Relaxed surfaces of CdZn4S5 (Cmc21)

Miller indices refer to the conventional cell with roughly a = 19.4 Å, b = 6.7 Å, c = 6.3 Å. A slab's termination, or an adsorbate's site, needn't be the most stable one. Unless it was free, the lattice is the bulk crystal's, which may come from another functional.

A (100) slab (4 Cd, 20 S and 16 Zn atoms), relaxed in r2SCAN with the first 18 atoms held:
40
Lattice="6.3318 0 0 0 6.7045 0 0 0 32.0373" pbc="T T F"
Cd 6.325 1.16 13.02
S 3.792 1.292 13.02
S 0.627 5.412 13.02
Cd 3.159 5.545 13.02
S 0.82 2.276 15.13
Zn 3.152 2.256 15.051
S 3.986 4.429 15.13
Zn 6.318 4.448 15.051
S 3.971 1.087 16.907
S 0.805 5.618 16.907
Zn 6.323 1.114 16.974
Zn 3.157 5.59 16.974
Zn 3.157 2.238 18.782
S 0.805 2.265 18.849
S 3.971 4.439 18.849
Zn 6.323 4.466 18.782
S 3.986 1.076 20.626
S 0.82 5.628 20.626
S 0.773 2.204 7.111
S 3.939 4.5 7.111
Zn 2.917 2.577 7.679
Zn 6.083 4.128 7.679
Zn 6.324 1.118 8.993
Zn 3.158 5.587 8.993
S 3.956 1.095 9.116
S 0.79 5.61 9.116
S 0.806 2.262 10.899
S 3.972 4.442 10.899
Zn 3.146 2.261 11.003
Zn 6.312 4.444 11.003
Zn 6.317 1.093 20.68
Zn 3.151 5.612 20.68
S 0.649 2.048 22.707
S 3.815 4.657 22.707
Cd 3.205 2.194 22.797
Cd 0.039 4.511 22.797
Zn 6.061 0.704 24.332
Zn 2.895 6 24.332
S 3.964 1.161 24.96
S 0.798 5.544 24.96

A (100) slab (4 Cd, 20 S and 16 Zn atoms), relaxed in r2SCAN:
40
Lattice="6.3318 0 0 0 6.7045 0 0 0 32.0066" pbc="T T F"
S 0.801 2.196 7.175
S 3.967 4.509 7.175
Zn 2.948 2.581 7.679
Zn 6.114 4.124 7.679
Zn 0.019 1.107 9.046
S 4.004 1.077 9.037
S 0.838 5.627 9.037
Zn 3.185 5.597 9.046
S 0.651 2.052 11.126
S 3.817 4.652 11.126
Cd 3.189 2.191 11.175
Cd 0.024 4.514 11.175
Zn 0.02 1.103 13.162
Zn 3.186 5.601 13.162
S 4.018 1.071 13.268
S 0.852 5.633 13.268
S 0.834 2.268 15.028
S 4 4.437 15.028
Zn 3.184 2.237 15.107
Zn 0.018 4.467 15.107
Zn 0.018 1.115 16.899
Zn 3.184 5.589 16.899
S 4 1.085 16.979
S 0.834 5.62 16.979
S 0.852 2.281 18.739
S 4.018 4.423 18.739
Zn 3.186 2.249 18.845
Zn 0.02 4.455 18.845
Cd 0.024 1.161 20.831
Cd 3.189 5.543 20.831
S 3.817 1.3 20.88
S 0.651 5.404 20.88
Zn 3.185 2.245 22.961
S 0.838 2.275 22.969
S 4.004 4.429 22.969
Zn 0.019 4.459 22.961
Zn 6.114 0.772 24.328
Zn 2.948 5.933 24.328
S 3.967 1.157 24.832
S 0.801 5.548 24.832

A (110) slab (4 Cd, 20 S and 16 Zn atoms), relaxed in r2SCAN:
40
Lattice="6.3318 0 0 0 10.2792 0 0 0 26.3972" pbc="T T F"
S 3.962 0.139 7.038
Zn 6.068 0.327 7.742
S 0.818 2.292 7.739
Zn 2.98 1.827 8.13
S 3.968 6.35 8.367
Cd 3.255 8.709 8.752
S 0.682 8.764 8.774
Zn 6.054 6.704 9.017
S 4.012 2.945 9.849
Zn 0.044 3.003 9.789
Zn 3.215 5.157 10.173
S 0.842 5.17 10.286
Cd 0.045 9.595 11.129
S 3.833 9.587 11.144
Zn 3.21 1.534 11.542
S 0.871 1.657 11.541
S 4.014 5.865 12.292
Zn 0.034 5.804 12.415
S 0.875 7.945 12.84
Zn 3.216 8.02 12.762
Zn 0.05 2.26 13.636
S 4.041 2.334 13.557
Zn 3.199 4.475 13.982
S 0.848 4.414 14.105
S 4.037 8.623 14.857
Zn 0.044 8.745 14.855
S 0.667 0.692 15.253
Cd 3.211 0.684 15.268
S 4.008 5.109 16.111
Zn 0.049 5.122 16.224
S 0.846 7.334 16.548
Zn 3.21 7.276 16.608
Zn 2.888 3.575 17.381
S 3.848 1.515 17.624
Cd 0.089 1.57 17.645
S 0.802 3.929 18.03
Zn 6.146 8.452 18.267
S 3.984 7.987 18.658
Zn 2.902 9.952 18.655
S 0.797 10.14 19.359

A (530) slab (12 Cd, 60 S and 48 Zn atoms), relaxed in r2SCAN:
120
Lattice="6.3318 0 0 0 33.6267 0 0 0 24.3704" pbc="T T F"
S 3.992 22.55 7.039
S 0.579 31.31 6.997
S 0.844 11.466 7.154
S 4.006 28.807 7.246
S 3.985 2.235 7.268
S 0.827 4.602 7.331
S 3.757 8.893 7.284
S 4.002 15.581 7.268
S 0.831 17.896 7.279
S 0.835 24.79 7.337
Cd 2.925 30.97 7.625
Cd 6.131 9.319 7.728
Zn 6.107 22.847 7.707
Zn 6.11 2.683 7.826
Zn 2.926 10.925 7.772
Zn 2.967 17.49 7.819
Zn 2.994 24.404 7.813
Zn 6.11 29.363 7.78
Zn 2.962 4.15 7.867
Zn 6.133 15.983 7.851
Zn 0.056 12.38 9.115
S 0.664 21.24 9.088
Cd 3.211 21.3 9.069
Cd 0.025 32.508 9.137
Zn 3.215 1.213 9.194
Zn 3.201 7.795 9.235
S 4.03 12.387 9.158
Zn 3.221 14.585 9.199
Zn 0.045 18.975 9.161
Zn 0.064 25.833 9.241
Zn 3.233 27.966 9.246
S 0.859 1.275 9.278
Zn 0.061 5.566 9.288
S 4.019 5.595 9.318
S 0.853 14.581 9.349
S 4.024 18.907 9.277
S 4.03 25.759 9.349
S 0.857 28.046 9.329
S 0.858 7.754 9.384
S 3.819 32.573 9.35
S 0.685 11.117 11.029
S 4.033 2.349 11.098
Zn 0.042 2.295 11.231
S 4.035 8.783 11.211
Cd 3.221 11.177 11.248
S 4.017 15.671 11.169
Zn 0.044 15.752 11.239
Zn 3.211 17.89 11.239
S 0.85 17.964 11.165
S 0.867 24.823 11.211
S 4.015 29.123 11.166
S 0.855 31.285 11.24
Zn 3.195 31.329 11.25
S 0.854 4.506 11.261
Zn 3.215 4.538 11.267
Zn 0.043 8.867 11.264
Cd 0.043 22.431 11.257
S 3.834 22.474 11.28
Zn 3.202 24.728 11.292
Zn 0.042 29.092 11.283
S 0.668 1.058 13.09
Cd 3.209 1.101 13.114
Zn 0.045 5.642 13.131
Zn 3.21 7.779 13.132
Cd 0.055 12.354 13.122
Zn 3.209 14.664 13.106
Zn 0.049 18.994 13.104
S 4.019 19.026 13.109
Zn 3.208 21.236 13.139
Zn 0.029 25.829 13.121
S 4.021 25.874 13.13
Zn 3.208 28.066 13.087
Zn 0.037 32.43 13.078
S 4.016 5.568 13.206
S 0.851 7.861 13.201
S 0.869 14.748 13.159
S 0.849 28.035 13.204
S 4.033 32.335 13.16
S 3.851 12.415 13.342
S 0.867 21.183 13.273
S 4.019 8.951 15.021
S 4.024 15.777 14.986
S 0.653 24.585 15.02
S 4.022 29.113 15.041
S 0.864 31.4 15.021
S 0.858 4.625 15.093
Zn 0.036 15.736 15.135
S 0.853 17.937 15.053
Zn 3.226 17.966 15.083
S 4.025 22.257 15.093
Zn 0.067 29.192 15.124
Zn 3.23 31.325 15.129
Zn 3.211 4.556 15.21
Zn 0.055 8.947 15.172
S 0.864 11.144 15.212
Zn 0.049 22.319 15.176
Cd 3.191 24.65 15.233
Cd 0.045 2.232 15.301
S 3.83 2.292 15.283
Zn 3.221 11.151 15.256
Zn 2.967 7.549 16.519
Zn 6.128 19.382 16.504
Zn 2.944 20.849 16.544
Zn 6.133 6.042 16.552
Zn 6.092 12.606 16.598
Cd 2.966 14.213 16.643
Zn 2.944 27.795 16.59
Zn 6.16 32.754 16.558
Zn 2.941 0.684 16.663
Cd 6.091 26.188 16.746
S 3.993 18.93 17.039
S 4.001 32.368 17.034
S 3.997 5.635 17.091
S 0.836 7.95 17.102
S 0.592 14.639 17.086
S 0.819 21.297 17.103
S 0.84 28.352 17.124
S 4.009 12.066 17.217
S 0.826 0.982 17.331
S 3.745 25.849 17.373

A (310) slab (6 Cd, 30 S and 24 Zn atoms), relaxed in r2SCAN:
60
Lattice="6.3318 0 0 0 13.9843 0 0 0 28.2291" pbc="T T F"
S 0.803 5.088 7.035
Zn 2.88 4.746 7.771
S 3.742 2.673 7.887
Cd 6.123 3.186 8.198
S 0.777 8.73 8.156
Zn 0.082 6.597 8.636
S 4.021 6.558 8.648
Zn 2.903 8.545 8.72
S 0.79 12.444 9.072
Zn 0.094 10.325 9.668
Zn 2.907 12.25 9.704
S 4.023 10.242 9.782
Zn 3.175 2.11 10.048
S 0.834 2.071 10.192
S 4.007 -0.001 10.705
Zn 0.048 13.892 10.691
S 0.669 5.799 10.829
Cd 3.21 5.879 11.002
S 4.025 3.599 11.681
Zn 0.036 3.695 11.664
S 0.866 9.86 11.863
Zn 3.197 9.781 11.969
Cd 0.062 7.566 12.532
S 3.855 7.661 12.669
S 0.846 13.506 12.896
Zn 3.197 13.536 12.869
Zn 0.044 11.372 13.42
S 4.037 11.414 13.386
Zn 3.21 3.205 13.835
S 0.856 3.259 13.805
Zn 0.044 1.137 14.394
S 4.021 1.083 14.424
S 0.871 6.912 14.843
Zn 3.21 6.954 14.809
S 4.012 4.82 15.333
Zn 0.031 4.789 15.36
S 0.689 10.664 15.56
Cd 3.228 10.76 15.697
Zn 0.031 8.544 16.26
S 4.032 8.466 16.366
S 0.859 0.742 16.548
Zn 3.202 0.646 16.565
Cd 0.044 12.447 17.228
S 3.835 12.527 17.4
S 0.841 4.342 17.524
Zn 3.214 4.434 17.538
S 4 2.27 18.037
Zn 0.009 2.231 18.181
S 0.857 8.084 18.447
Zn 6.073 6.076 18.525
Zn 3.26 8.001 18.561
S 3.956 5.882 19.157
Zn 6.069 9.78 19.509
Zn 3.247 11.728 19.593
S 0.855 11.768 19.581
Cd 2.958 1.155 20.031
S 3.943 9.596 20.073
S 0.576 1.668 20.342
Zn 6.045 13.58 20.458
S 3.969 13.237 21.194

A (510) slab (8 Cd, 40 S and 32 Zn atoms), relaxed in r2SCAN:
80
Lattice="6.3318 0 0 0 19.3742 0 0 0 25.837" pbc="T T F"
S 0.77 2.11 6.991
S 0.519 17.287 7.044
S 0.764 5.921 7.242
S 0.78 9.767 7.243
S 0.78 13.543 7.297
Cd 2.826 17.401 7.743
Zn 2.828 2.086 7.77
Zn 2.888 5.915 7.827
Zn 2.883 9.723 7.918
Zn 2.884 13.518 7.948
Zn 0.081 3.939 8.209
S 4.021 3.974 8.237
Cd 0.061 0.065 8.258
Zn 0.094 7.847 8.314
Zn 0.109 11.641 8.411
Zn 0.077 15.456 8.375
S 3.838 0.177 8.529
S 4.021 7.802 8.457
S 4.027 11.623 8.501
S 4.028 15.388 8.578
S 0.68 3.734 10.515
S 0.874 7.922 10.557
Cd 3.212 3.857 10.684
Zn 3.201 7.862 10.69
S 0.858 11.7 10.69
Zn 3.208 11.697 10.733
S 0.847 15.55 10.651
S 0.849 19.339 10.738
Zn 3.197 15.494 10.792
Zn 3.18 19.361 10.794
Cd 0.068 5.855 11.739
Zn 0.058 9.759 11.711
S 4.051 9.767 11.703
Zn 0.057 13.633 11.732
Zn 0.053 1.879 11.784
S 4.031 13.579 11.846
Zn 0.048 17.429 11.803
S 4.018 17.431 11.815
S 4.045 1.827 11.915
S 3.865 5.977 11.878
S 0.879 13.72 13.922
S 0.866 1.969 13.991
S 0.699 9.571 13.959
S 0.852 17.491 14.022
Zn 3.214 17.493 14.034
Zn 3.223 1.914 14.105
S 0.885 5.78 14.134
Zn 3.224 5.788 14.126
Cd 3.233 9.693 14.098
Zn 3.219 13.669 14.053
Zn 0.031 0.054 15.045
Zn 0.015 15.561 15.043
S 4.024 3.848 15.147
Zn 0.042 3.851 15.104
Zn 0.035 7.685 15.147
S 4.015 15.583 15.099
Cd 0.046 11.691 15.153
S 4.013 19.372 15.186
S 4.04 7.626 15.28
S 3.845 11.813 15.322
S 0.862 0.16 17.259
S 0.861 3.925 17.336
S 0.672 15.37 17.308
Zn 3.275 3.906 17.426
S 0.855 7.745 17.38
Zn 3.243 0.091 17.462
Zn 3.26 7.701 17.523
S 0.855 11.574 17.6
Zn 3.247 11.608 17.628
Cd 3.227 15.482 17.579
Zn 6.05 2.029 17.889
Zn 6.049 5.824 17.919
Zn 6.054 9.633 18.01
Zn 5.994 13.462 18.067
Cd 5.992 17.521 18.094
S 3.946 2.005 18.54
S 3.945 5.781 18.594
S 3.93 9.627 18.595
S 3.936 13.437 18.846
S 3.684 17.635 18.793

A (010) slab (8 Cd, 40 S and 32 Zn atoms), relaxed in r2SCAN:
80
Lattice="6.3318 0 0 0 19.4344 0 0 0 25.636" pbc="T T F"
S 3.93 7.591 7.002
S 3.93 11.844 7.002
S 3.942 3.88 7.121
S 3.942 15.554 7.121
S 3.693 0 7.171
Cd 6.045 0 7.718
Zn 6.008 7.706 7.719
Zn 6.008 11.729 7.719
Zn 6.036 3.97 7.806
Zn 6.036 15.464 7.806
Cd 3.246 9.717 8.123
Zn 3.255 5.774 8.249
S 0.673 9.717 8.169
Zn 3.255 13.66 8.249
Zn 3.25 1.997 8.257
Zn 3.25 17.438 8.257
S 0.87 2.102 8.401
S 0.843 5.86 8.422
S 0.843 13.574 8.422
S 0.87 17.332 8.401
S 4.034 2.098 10.503
S 4.015 5.837 10.528
S 4.015 13.598 10.528
S 4.034 17.336 10.503
Zn 0.034 2.03 10.607
Zn 0.034 17.404 10.607
Zn 0.031 5.781 10.661
Cd 0.037 9.717 10.664
S 3.834 9.717 10.655
Zn 0.031 13.654 10.661
S 0.685 0 11.549
Cd 3.223 0 11.63
Zn 3.223 3.949 11.663
Zn 3.221 7.71 11.672
Zn 3.221 11.724 11.672
Zn 3.223 15.486 11.663
S 0.863 3.888 11.756
S 0.883 7.627 11.78
S 0.883 11.807 11.78
S 0.863 15.547 11.756
S 4.029 3.888 13.88
S 4.049 7.627 13.856
S 4.049 11.807 13.856
S 4.029 15.547 13.88
Cd 0.057 0 14.006
Zn 0.057 3.949 13.973
Zn 0.055 7.71 13.964
Zn 0.055 11.724 13.964
Zn 0.057 15.486 13.973
S 3.851 0 14.087
Zn 3.2 2.03 15.029
Zn 3.197 5.781 14.975
S 0.668 9.717 14.981
Cd 3.203 9.717 14.972
Zn 3.197 13.654 14.975
Zn 3.2 17.404 15.029
S 0.868 2.098 15.133
S 0.849 5.837 15.108
S 0.849 13.598 15.108
S 0.868 17.336 15.133
S 4.035 2.102 17.235
S 4.009 5.86 17.214
S 4.009 13.574 17.214
S 4.035 17.332 17.235
Zn 0.084 1.997 17.379
Zn 0.089 5.774 17.387
Zn 0.089 13.66 17.387
Zn 0.084 17.438 17.379
Cd 0.08 9.717 17.513
S 3.839 9.717 17.467
Zn 2.87 3.97 17.83
Zn 2.87 15.464 17.83
Cd 2.879 0 17.918
Zn 2.842 7.706 17.917
Zn 2.842 11.729 17.917
S 0.527 0 18.465
S 0.776 3.88 18.515
S 0.776 15.554 18.515
S 0.764 7.591 18.634
S 0.764 11.844 18.634
